Relaxed structures: Be3HgTe4

Biaxial strain was applied to Be3HgTe4 in the (110) plane. Positive strain is tensile. The atoms and the rest of the lattice relaxed, so that the only stress is the imposed one.

Be3HgTe4 (P-43m), relaxed in r2SCAN (our DFT code):
{"group": "P-43m", "cell": {"a": 5.895}, "sites": [["Be", "3c", 0, 0.5, 0.5], ["Hg", "1a", 0, 0, 0], ["Te", "4e", 0.2692, 0.2692, 0.2692]]}

Be3HgTe4 (P-43m), relaxed in LDA (our DFT code):
{"group": "P-43m", "cell": {"a": 5.785}, "sites": [["Be", "3c", 0, 0.5, 0.5], ["Hg", "1a", 0, 0, 0], ["Te", "4e", 0.2697, 0.2697, 0.2697]]}

Be3HgTe4 (P-43m), -3% biaxial strain in the (110) plane, relaxed in r2SCAN (our DFT code):
{"group": "Cmm2", "cell": {"a": 8.087, "b": 8.524, "c": 5.718}, "sites": [["Be", "2b", 0, 0.5, 0.9931], ["Be", "4c", 0.25, 0.25, 0.5021], ["Hg", "2a", 0, 0, 0.0208], ["Te", "4d", 0.2345, 0.5, 0.7258], ["Te", "4e", 0, 0.273, 0.2652]]}

Be3HgTe4 (P-43m), -3% biaxial strain in the (110) plane, relaxed in PBEsol (VASP):
{"group": "Cmm2", "cell": {"a": 8.02, "b": 8.462, "c": 5.671}, "sites": [["Be", "2b", 0, 0.5, 0.994], ["Be", "4c", 0.25, 0.25, 0.5027], ["Hg", "2a", 0, 0, 0.0202], ["Te", "4d", 0.2339, 0.5, 0.7246], ["Te", "4e", 0, 0.2736, 0.2655]]}

Be3HgTe4 (P-43m), -3% biaxial strain in the (110) plane, relaxed in LDA (our DFT code):
{"group": "Cmm2", "cell": {"a": 7.936, "b": 8.375, "c": 5.612}, "sites": [["Be", "2b", 0, 0.5, 0.9942], ["Be", "4c", 0.25, 0.25, 0.5028], ["Hg", "2a", 0, 0, 0.0202], ["Te", "4d", 0.2339, 0.5, 0.7245], ["Te", "4e", 0, 0.2735, 0.2655]]}

Be3HgTe4 (P-43m), -1.5% biaxial strain in the (110) plane, relaxed in r2SCAN (our DFT code):
{"group": "Cmm2", "cell": {"a": 8.212, "b": 8.426, "c": 5.807}, "sites": [["Be", "2b", 0, 0.5, 0.9967], ["Be", "4c", 0.25, 0.25, 0.5009], ["Hg", "2a", 0, 0, 0.0097], ["Te", "4d", 0.2324, 0.5, 0.7285], ["Te", "4e", 0, 0.271, 0.2674]]}

Be3HgTe4 (P-43m), -1.5% biaxial strain in the (110) plane, relaxed in PBEsol (VASP):
{"group": "Cmm2", "cell": {"a": 8.144, "b": 8.36, "c": 5.759}, "sites": [["Be", "2b", 0, 0.5, 0.9973], ["Be", "4c", 0.25, 0.25, 0.5012], ["Hg", "2a", 0, 0, 0.0092], ["Te", "4d", 0.2318, 0.5, 0.7277], ["Te", "4e", 0, 0.2716, 0.2679]]}

Be3HgTe4 (P-43m), -1.5% biaxial strain in the (110) plane, relaxed in LDA (our DFT code):
{"group": "Cmm2", "cell": {"a": 8.059, "b": 8.273, "c": 5.698}, "sites": [["Be", "2b", 0, 0.5, 0.9973], ["Be", "4c", 0.25, 0.25, 0.5012], ["Hg", "2a", 0, 0, 0.0093], ["Te", "4d", 0.2318, 0.5, 0.7276], ["Te", "4e", 0, 0.2716, 0.2678]]}

Be3HgTe4 (P-43m), +1.5% biaxial strain in the (110) plane, relaxed in r2SCAN (our DFT code):
{"group": "Cmm2", "cell": {"a": 8.257, "b": 8.462, "c": 5.984}, "sites": [["Be", "2b", 0, 0.5, 0.997], ["Be", "4c", 0.25, 0.25, 0.5006], ["Hg", "2a", 0, 0, 0.0082], ["Te", "4d", 0.2325, 0.5, 0.7295], ["Te", "4e", 0, 0.2703, 0.2673]]}

Be3HgTe4 (P-43m), +1.5% biaxial strain in the (110) plane, relaxed in PBEsol (VASP):
{"group": "Cmm2", "cell": {"a": 8.185, "b": 8.392, "c": 5.934}, "sites": [["Be", "2b", 0, 0.5, 0.9978], ["Be", "4c", 0.25, 0.25, 0.501], ["Hg", "2a", 0, 0, 0.0076], ["Te", "4d", 0.2318, 0.5, 0.7287], ["Te", "4e", 0, 0.2708, 0.2676]]}

Be3HgTe4 (P-43m), +1.5% biaxial strain in the (110) plane, relaxed in LDA (our DFT code):
{"group": "Cmm2", "cell": {"a": 8.099, "b": 8.304, "c": 5.872}, "sites": [["Be", "2b", 0, 0.5, 0.9978], ["Be", "4c", 0.25, 0.25, 0.501], ["Hg", "2a", 0, 0, 0.0077], ["Te", "4d", 0.2319, 0.5, 0.7287], ["Te", "4e", 0, 0.2707, 0.2676]]}

Be3HgTe4 (P-43m), +3% biaxial strain in the (110) plane, relaxed in r2SCAN (our DFT code):
{"group": "Cmm2", "cell": {"a": 8.189, "b": 8.587, "c": 6.072}, "sites": [["Be", "2b", 0, 0.5, 0.9942], ["Be", "4c", 0.25, 0.25, 0.501], ["Hg", "2a", 0, 0, 0.0148], ["Te", "4d", 0.234, 0.5, 0.7285], ["Te", "4e", 0, 0.2709, 0.266]]}

Be3HgTe4 (P-43m), +3% biaxial strain in the (110) plane, relaxed in PBEsol (VASP):
{"group": "Cmm2", "cell": {"a": 8.114, "b": 8.516, "c": 6.022}, "sites": [["Be", "2b", 0, 0.5, 0.9957], ["Be", "4c", 0.25, 0.25, 0.5016], ["Hg", "2a", 0, 0, 0.0139], ["Te", "4d", 0.2333, 0.5, 0.7276], ["Te", "4e", 0, 0.2714, 0.266]]}

Be3HgTe4 (P-43m), +3% biaxial strain in the (110) plane, relaxed in LDA (our DFT code):
{"group": "Cmm2", "cell": {"a": 8.027, "b": 8.427, "c": 5.959}, "sites": [["Be", "2b", 0, 0.5, 0.9959], ["Be", "4c", 0.25, 0.25, 0.5016], ["Hg", "2a", 0, 0, 0.014], ["Te", "4d", 0.2333, 0.5, 0.7276], ["Te", "4e", 0, 0.2713, 0.2659]]}

Be3HgTe4 (P-43m), +3% biaxial strain in the (110) plane, other dimensions held, relaxed in r2SCAN (our DFT code):
{"group": "Cmm2", "cell": {"a": 8.337, "b": 8.587, "c": 6.072}, "sites": [["Be", "2b", 0, 0.5, 0.9965], ["Be", "4c", 0.25, 0.25, 0.5005], ["Hg", "2a", 0, 0, 0.0087], ["Te", "4d", 0.2329, 0.5, 0.7299], ["Te", "4e", 0, 0.2697, 0.267]]}

Be3HgTe4 (P-43m), +3% biaxial strain in the (110) plane, other dimensions held, relaxed in PBEsol (VASP):
{"group": "Cmm2", "cell": {"a": 8.268, "b": 8.516, "c": 6.022}, "sites": [["Be", "2b", 0, 0.5, 0.9978], ["Be", "4c", 0.25, 0.25, 0.5009], ["Hg", "2a", 0, 0, 0.0078], ["Te", "4d", 0.2321, 0.5, 0.7292], ["Te", "4e", 0, 0.27, 0.2672]]}

Be3HgTe4 (P-43m), +3% biaxial strain in the (110) plane, other dimensions held, relaxed in LDA (our DFT code):
{"group": "Cmm2", "cell": {"a": 8.181, "b": 8.427, "c": 5.959}, "sites": [["Be", "2b", 0, 0.5, 0.9978], ["Be", "4c", 0.25, 0.25, 0.5009], ["Hg", "2a", 0, 0, 0.0079], ["Te", "4d", 0.2323, 0.5, 0.7292], ["Te", "4e", 0, 0.27, 0.2671]]}
